Relaxed structures from a DFT study of the reaction Zn* + TaF5(g) → [1 Ta in Zn's place, with 3 F adsorbed]* + ZnF2(g) at a top Zn atom (originally bonded to 3 O) on bare wurtzite ZnO(10-10)

They can include metastable forms and reference structures, such as a clean host or a free molecule. Learned potentials proposed many of the starting structures, and made any amorphous part.

A slab (F3O64TaZn63), relaxed in r2SCAN+rVV10 with the first 64 atoms held:
131
Lattice="12.232 0 0 -5.4269 10.9622 0 0 0 30" pbc="T T F"
O 2.527 0.332 6
O 8.643 0.332 6
O 4.228 3.072 6
O 10.344 3.072 6
O -0.187 5.813 6
O 5.929 5.813 6
O 1.514 8.554 6
O 7.63 8.554 6
Zn 0.992 1.289 6.344
Zn 7.108 1.289 6.344
Zn 2.693 4.03 6.344
Zn 8.809 4.03 6.344
Zn -1.722 6.77 6.344
Zn 4.394 6.77 6.344
Zn -0.02 9.511 6.344
Zn 6.096 9.511 6.344
Zn 3.892 1.382 6.815
Zn 10.008 1.382 6.815
Zn -0.522 4.123 6.815
Zn 5.593 4.123 6.815
Zn 1.179 6.863 6.815
Zn 7.295 6.863 6.815
Zn -3.236 9.604 6.815
Zn 2.88 9.604 6.815
O 5.562 0.35 6.964
O 11.678 0.35 6.964
O 1.147 3.091 6.964
O 7.263 3.091 6.964
O 2.848 5.832 6.964
O 8.964 5.832 6.964
O -1.566 8.572 6.964
O 4.55 8.572 6.964
O 3.349 1.715 8.765
O 9.465 1.715 8.765
O -1.066 4.455 8.765
O 5.05 4.455 8.765
O 0.635 7.196 8.765
O 6.751 7.196 8.765
O -3.779 9.936 8.765
O 2.336 9.936 8.765
Zn 6.102 0.01 8.878
Zn 12.218 0.01 8.878
Zn 1.687 2.75 8.878
Zn 7.803 2.75 8.878
Zn 3.389 5.491 8.878
Zn 9.505 5.491 8.878
Zn -1.026 8.231 8.878
Zn 5.09 8.231 8.878
Zn 3.021 0.02 9.675
Zn 9.136 0.02 9.675
Zn 4.722 2.76 9.675
Zn 10.838 2.76 9.675
Zn 0.307 5.501 9.675
Zn 6.423 5.501 9.675
Zn 2.008 8.242 9.675
Zn 8.124 8.242 9.675
O 0.285 1.722 9.758
O 6.401 1.722 9.758
O 1.986 4.463 9.758
O 8.102 4.463 9.758
O -2.428 7.203 9.758
O 3.688 7.203 9.758
O -0.727 9.944 9.758
O 5.389 9.944 9.758
O 8.577 0.34 11.537
O 10.334 3.104 11.541
O 7.606 8.549 11.547
O 2.5 0.354 11.555
Zn 0.83 1.407 11.636
Zn 6.926 1.405 11.633
O 4.16 3.074 11.576
Zn 8.658 4.119 11.613
O -0.195 5.768 11.6
O 5.886 5.869 11.567
Zn -1.861 6.822 11.613
Zn 4.198 6.902 11.648
O 1.533 8.571 11.612
Zn -0.152 9.603 11.61
Zn 5.941 9.585 11.62
Zn 2.481 4.135 11.652
Zn 10.02 1.359 12.383
Zn 5.522 4.167 12.434
Zn 7.338 6.847 12.448
Zn -3.188 9.568 12.386
O 5.543 0.35 12.526
O 11.679 0.324 12.504
Zn 3.852 1.374 12.512
O 7.193 3.147 12.465
O 8.986 5.804 12.537
Zn 1.171 6.85 12.48
O -1.528 8.536 12.481
Zn 2.896 9.666 12.549
O 1.146 3.075 12.596
Zn -0.56 4.071 12.584
O 2.853 5.827 12.571
O 4.547 8.6 12.573
O 9.422 1.794 14.139
O -3.718 9.939 14.228
Zn 7.848 2.935 14.317
O 6.795 7.189 14.346
Zn -0.035 0.137 14.394
O 5.066 4.405 14.409
O 0.544 7.175 14.402
Zn -1.127 8.25 14.417
Zn 0.602 10.891 14.403
O 3.409 1.67 14.476
O -1.153 4.43 14.496
Zn 3.387 5.475 14.519
Zn 9.466 5.556 14.482
Zn 4.986 8.26 14.469
O 2.412 9.986 14.496
Zn 1.699 2.733 14.552
Zn 5.028 2.567 14.991
Zn 0.443 5.332 15.007
O -2.815 7.448 15.031
Zn 2.076 8.161 15.02
Zn 6.55 5.423 15.064
O 6.642 1.615 15.21
Zn -2.291 10.857 15.245
O 0.257 1.749 15.281
Zn 10.785 2.563 15.32
O 2.019 4.446 15.332
O 8.123 4.504 15.339
O 3.657 7.213 15.28
O 6.185 9.496 15.323
O -0.693 9.872 15.306
Zn 8.548 0.58 15.421
Ta 7.863 8.494 15.503
F 9.659 1.465 16.679
F -3.428 9.758 16.72
F 7.371 7.531 17.055

A slab (F3O64TaZn63), relaxed in r2SCAN+rVV10 with the first 64 atoms held:
131
Lattice="12.232 0 0 -5.4269 10.9622 0 0 0 30" pbc="T T F"
O 2.527 0.332 6
O 8.643 0.332 6
O 4.228 3.072 6
O 10.344 3.072 6
O -0.187 5.813 6
O 5.929 5.813 6
O 1.514 8.554 6
O 7.63 8.554 6
Zn 0.992 1.289 6.344
Zn 7.108 1.289 6.344
Zn 2.693 4.03 6.344
Zn 8.809 4.03 6.344
Zn -1.722 6.77 6.344
Zn 4.394 6.77 6.344
Zn -0.02 9.511 6.344
Zn 6.096 9.511 6.344
Zn 3.892 1.382 6.815
Zn 10.008 1.382 6.815
Zn -0.522 4.123 6.815
Zn 5.593 4.123 6.815
Zn 1.179 6.863 6.815
Zn 7.295 6.863 6.815
Zn -3.236 9.604 6.815
Zn 2.88 9.604 6.815
O 5.562 0.35 6.964
O 11.678 0.35 6.964
O 1.147 3.091 6.964
O 7.263 3.091 6.964
O 2.848 5.832 6.964
O 8.964 5.832 6.964
O -1.566 8.572 6.964
O 4.55 8.572 6.964
O 3.349 1.715 8.765
O 9.465 1.715 8.765
O -1.066 4.455 8.765
O 5.05 4.455 8.765
O 0.635 7.196 8.765
O 6.751 7.196 8.765
O -3.779 9.936 8.765
O 2.336 9.936 8.765
Zn 6.102 0.01 8.878
Zn 12.218 0.01 8.878
Zn 1.687 2.75 8.878
Zn 7.803 2.75 8.878
Zn 3.389 5.491 8.878
Zn 9.505 5.491 8.878
Zn -1.026 8.231 8.878
Zn 5.09 8.231 8.878
Zn 3.021 0.02 9.675
Zn 9.136 0.02 9.675
Zn 4.722 2.76 9.675
Zn 10.838 2.76 9.675
Zn 0.307 5.501 9.675
Zn 6.423 5.501 9.675
Zn 2.008 8.242 9.675
Zn 8.124 8.242 9.675
O 0.285 1.722 9.758
O 6.401 1.722 9.758
O 1.986 4.463 9.758
O 8.102 4.463 9.758
O -2.428 7.203 9.758
O 3.688 7.203 9.758
O -0.727 9.944 9.758
O 5.389 9.944 9.758
O 8.579 0.342 11.536
O 10.339 3.09 11.542
O 5.876 5.864 11.546
O 7.613 8.56 11.547
O 2.499 0.343 11.575
Zn 0.824 1.401 11.64
Zn 6.927 1.405 11.633
O 4.18 3.107 11.576
Zn 8.66 4.101 11.608
O -0.191 5.775 11.6
Zn -1.854 6.834 11.613
Zn 4.196 6.895 11.644
O 1.519 8.571 11.611
Zn -0.168 9.598 11.614
Zn 5.939 9.581 11.62
Zn 2.485 4.144 11.652
Zn 10.03 1.346 12.39
Zn 7.349 6.822 12.403
Zn -3.214 9.567 12.432
O 5.54 0.346 12.528
O 11.692 0.308 12.53
Zn 3.871 1.402 12.464
O 7.187 3.144 12.462
Zn 5.536 4.196 12.482
O 9.003 5.792 12.513
Zn 1.176 6.851 12.488
O -1.545 8.546 12.505
Zn 2.881 9.668 12.544
O 1.145 3.078 12.583
Zn -0.561 4.076 12.575
O 2.856 5.828 12.584
O 4.528 8.605 12.55
O 9.415 1.792 14.137
O 6.771 7.174 14.233
Zn 7.836 2.94 14.314
O -3.719 9.908 14.339
Zn 12.162 0.114 14.442
O 3.427 1.728 14.428
O 0.542 7.182 14.41
Zn -1.14 8.224 14.439
Zn 4.985 8.219 14.425
Zn 0.605 10.885 14.405
Zn 1.683 2.742 14.535
O -1.146 4.429 14.487
O 5.111 4.448 14.459
Zn 3.403 5.466 14.534
Zn 9.45 5.53 14.458
O 2.403 9.983 14.495
Zn 5.052 2.607 14.993
Zn 0.444 5.336 15.006
O -2.828 7.423 15.031
Zn 2.086 8.156 15.023
Zn -2.232 10.898 15.058
O 6.636 1.605 15.212
O 0.254 1.747 15.273
Zn 10.779 2.569 15.312
O 2.017 4.444 15.33
O 8.125 4.491 15.333
Zn 6.562 5.499 15.251
O 3.658 7.209 15.288
O 6.164 9.459 15.325
O -0.711 9.868 15.313
Zn 8.545 0.582 15.419
Ta 7.803 8.394 15.506
F 9.67 1.454 16.674
F 7.055 7.026 16.736
F -3.742 9.267 17.038

A slab (F3O64TaZn63), relaxed in r2SCAN+rVV10 with the first 64 atoms held:
131
Lattice="12.232 0 0 -5.4269 10.9622 0 0 0 30" pbc="T T F"
O 2.527 0.332 6
O 8.643 0.332 6
O 4.228 3.072 6
O 10.344 3.072 6
O -0.187 5.813 6
O 5.929 5.813 6
O 1.514 8.554 6
O 7.63 8.554 6
Zn 0.992 1.289 6.344
Zn 7.108 1.289 6.344
Zn 2.693 4.03 6.344
Zn 8.809 4.03 6.344
Zn -1.722 6.77 6.344
Zn 4.394 6.77 6.344
Zn -0.02 9.511 6.344
Zn 6.096 9.511 6.344
Zn 3.892 1.382 6.815
Zn 10.008 1.382 6.815
Zn -0.522 4.123 6.815
Zn 5.593 4.123 6.815
Zn 1.179 6.863 6.815
Zn 7.295 6.863 6.815
Zn -3.236 9.604 6.815
Zn 2.88 9.604 6.815
O 5.562 0.35 6.964
O 11.678 0.35 6.964
O 1.147 3.091 6.964
O 7.263 3.091 6.964
O 2.848 5.832 6.964
O 8.964 5.832 6.964
O -1.566 8.572 6.964
O 4.55 8.572 6.964
O 3.349 1.715 8.765
O 9.465 1.715 8.765
O -1.066 4.455 8.765
O 5.05 4.455 8.765
O 0.635 7.196 8.765
O 6.751 7.196 8.765
O -3.779 9.936 8.765
O 2.336 9.936 8.765
Zn 6.102 0.01 8.878
Zn 12.218 0.01 8.878
Zn 1.687 2.75 8.878
Zn 7.803 2.75 8.878
Zn 3.389 5.491 8.878
Zn 9.505 5.491 8.878
Zn -1.026 8.231 8.878
Zn 5.09 8.231 8.878
Zn 3.021 0.02 9.675
Zn 9.136 0.02 9.675
Zn 4.722 2.76 9.675
Zn 10.838 2.76 9.675
Zn 0.307 5.501 9.675
Zn 6.423 5.501 9.675
Zn 2.008 8.242 9.675
Zn 8.124 8.242 9.675
O 0.285 1.722 9.758
O 6.401 1.722 9.758
O 1.986 4.463 9.758
O 8.102 4.463 9.758
O -2.428 7.203 9.758
O 3.688 7.203 9.758
O -0.727 9.944 9.758
O 5.389 9.944 9.758
O 8.575 0.343 11.53
O 10.326 3.104 11.537
O 7.61 8.583 11.513
O 2.514 0.329 11.589
Zn 0.851 1.4 11.62
Zn 6.911 1.4 11.646
O 4.22 3.114 11.603
Zn 2.521 4.133 11.649
Zn 8.633 4.099 11.628
O -0.198 5.78 11.599
O 5.9 5.865 11.575
Zn -1.859 6.838 11.61
Zn 4.204 6.874 11.627
O 1.487 8.565 11.598
Zn -0.199 9.609 11.632
Zn 5.926 9.576 11.612
Zn 10.021 1.358 12.374
Zn 7.358 6.86 12.403
O 11.694 0.319 12.485
Zn 3.899 1.389 12.479
O 7.212 3.113 12.504
Zn -0.544 4.064 12.542
Zn 5.594 4.194 12.543
O 8.992 5.809 12.526
Zn 1.188 6.842 12.466
O -1.582 8.542 12.529
O 4.493 8.603 12.507
Zn -3.261 9.569 12.476
Zn 2.84 9.67 12.521
O 5.555 0.326 12.565
O 1.156 3.08 12.561
O 2.864 5.825 12.586
O 9.434 1.737 14.149
O 6.867 7.612 14.148
Zn 0.045 0.118 14.343
Zn 5.016 8.138 14.336
O 3.347 1.713 14.405
Zn 7.783 2.757 14.419
Zn 9.466 5.37 14.414
O 0.591 7.173 14.403
Zn -1.046 8.251 14.414
O -3.843 9.839 14.388
Zn 1.653 2.761 14.522
O -1.097 4.366 14.474
O 5.14 4.558 14.509
Zn 3.401 5.501 14.541
O 2.376 9.985 14.481
Zn 0.612 10.959 14.52
Zn 4.893 2.703 14.996
Zn 0.448 5.338 15.003
Zn 2.125 8.162 15.008
F 5.334 9.979 15.136
Zn -2.345 10.888 15.069
O 8.089 4.426 15.249
O -2.587 7.228 15.188
Zn 9.053 0.227 15.324
O 0.283 1.705 15.285
O 6.423 1.699 15.273
Zn 10.807 2.527 15.315
O 2.031 4.452 15.327
O 3.704 7.237 15.311
O -0.782 9.903 15.297
Zn 6.544 5.438 15.547
Ta 8.058 8.09 15.615
O 7.087 6.924 16.631
F 9.798 1.355 16.669
F -3.852 9.422 16.937

A slab (F3O64TaZn63), relaxed in r2SCAN+rVV10 with the first 64 atoms held:
131
Lattice="12.232 0 0 -5.4269 10.9622 0 0 0 30" pbc="T T F"
O 2.527 0.332 6
O 8.643 0.332 6
O 4.228 3.072 6
O 10.344 3.072 6
O -0.187 5.813 6
O 5.929 5.813 6
O 1.514 8.554 6
O 7.63 8.554 6
Zn 0.992 1.289 6.344
Zn 7.108 1.289 6.344
Zn 2.693 4.03 6.344
Zn 8.809 4.03 6.344
Zn -1.722 6.77 6.344
Zn 4.394 6.77 6.344
Zn -0.02 9.511 6.344
Zn 6.096 9.511 6.344
Zn 3.892 1.382 6.815
Zn 10.008 1.382 6.815
Zn -0.522 4.123 6.815
Zn 5.593 4.123 6.815
Zn 1.179 6.863 6.815
Zn 7.295 6.863 6.815
Zn -3.236 9.604 6.815
Zn 2.88 9.604 6.815
O 5.562 0.35 6.964
O 11.678 0.35 6.964
O 1.147 3.091 6.964
O 7.263 3.091 6.964
O 2.848 5.832 6.964
O 8.964 5.832 6.964
O -1.566 8.572 6.964
O 4.55 8.572 6.964
O 3.349 1.715 8.765
O 9.465 1.715 8.765
O -1.066 4.455 8.765
O 5.05 4.455 8.765
O 0.635 7.196 8.765
O 6.751 7.196 8.765
O -3.779 9.936 8.765
O 2.336 9.936 8.765
Zn 6.102 0.01 8.878
Zn 12.218 0.01 8.878
Zn 1.687 2.75 8.878
Zn 7.803 2.75 8.878
Zn 3.389 5.491 8.878
Zn 9.505 5.491 8.878
Zn -1.026 8.231 8.878
Zn 5.09 8.231 8.878
Zn 3.021 0.02 9.675
Zn 9.136 0.02 9.675
Zn 4.722 2.76 9.675
Zn 10.838 2.76 9.675
Zn 0.307 5.501 9.675
Zn 6.423 5.501 9.675
Zn 2.008 8.242 9.675
Zn 8.124 8.242 9.675
O 0.285 1.722 9.758
O 6.401 1.722 9.758
O 1.986 4.463 9.758
O 8.102 4.463 9.758
O -2.428 7.203 9.758
O 3.688 7.203 9.758
O -0.727 9.944 9.758
O 5.389 9.944 9.758
O 2.494 0.349 11.546
O 7.576 8.56 11.533
O 8.608 0.356 11.557
Zn 0.841 1.411 11.634
Zn 6.925 1.411 11.649
O 4.201 3.05 11.578
O 10.305 3.122 11.562
Zn 2.536 4.1 11.644
Zn 8.616 4.146 11.635
O -0.215 5.832 11.562
O 5.897 5.794 11.609
Zn 4.219 6.847 11.634
Zn -1.882 6.864 11.613
O 1.498 8.559 11.571
Zn -0.17 9.617 11.621
Zn 5.921 9.628 11.633
Zn 9.978 1.414 12.445
Zn -0.505 4.117 12.445
Zn 7.28 6.881 12.44
Zn -3.221 9.598 12.377
O 5.591 0.319 12.537
O 11.649 0.383 12.502
Zn 3.901 1.329 12.537
Zn 5.563 4.065 12.537
O 8.95 5.865 12.536
Zn 1.189 6.85 12.451
O -1.571 8.565 12.514
O 4.557 8.556 12.536
Zn 2.886 9.615 12.452
O 1.141 3.093 12.57
O 7.276 3.102 12.561
O 2.843 5.811 12.555
O -4.02 9.717 14.171
Zn -0.015 0.124 14.402
O 3.324 1.589 14.354
O 9.475 1.721 14.378
O -1.098 4.539 14.359
Zn 9.453 5.505 14.41
O 0.556 7.219 14.36
O 6.841 7.242 14.439
Zn -1.039 8.38 14.401
O 2.386 9.96 14.373
Zn 6.103 0.057 14.492
Zn 1.755 2.699 14.529
Zn 7.783 2.774 14.523
O 5.029 4.401 14.459
Zn 3.38 5.467 14.506
Zn 5.023 8.229 14.46
Zn -1.239 2.727 14.977
Zn 0.502 5.401 14.963
Zn 2.115 8.163 14.973
Zn 3.963 10.865 14.996
Zn 6.53 5.371 15.055
O -2.648 7.376 15.196
O 0.282 1.746 15.299
O 6.411 1.747 15.264
O 2.004 4.429 15.311
O 8.139 4.506 15.316
O 3.669 7.194 15.266
O -0.655 9.934 15.344
O 5.536 9.886 15.27
Zn 4.739 2.63 15.355
Ta -4.145 8.392 15.489
Zn 3.443 0.219 15.82
F -3.346 9.817 16.641
F 3.856 1.765 16.91
F 7.162 7.844 17.044
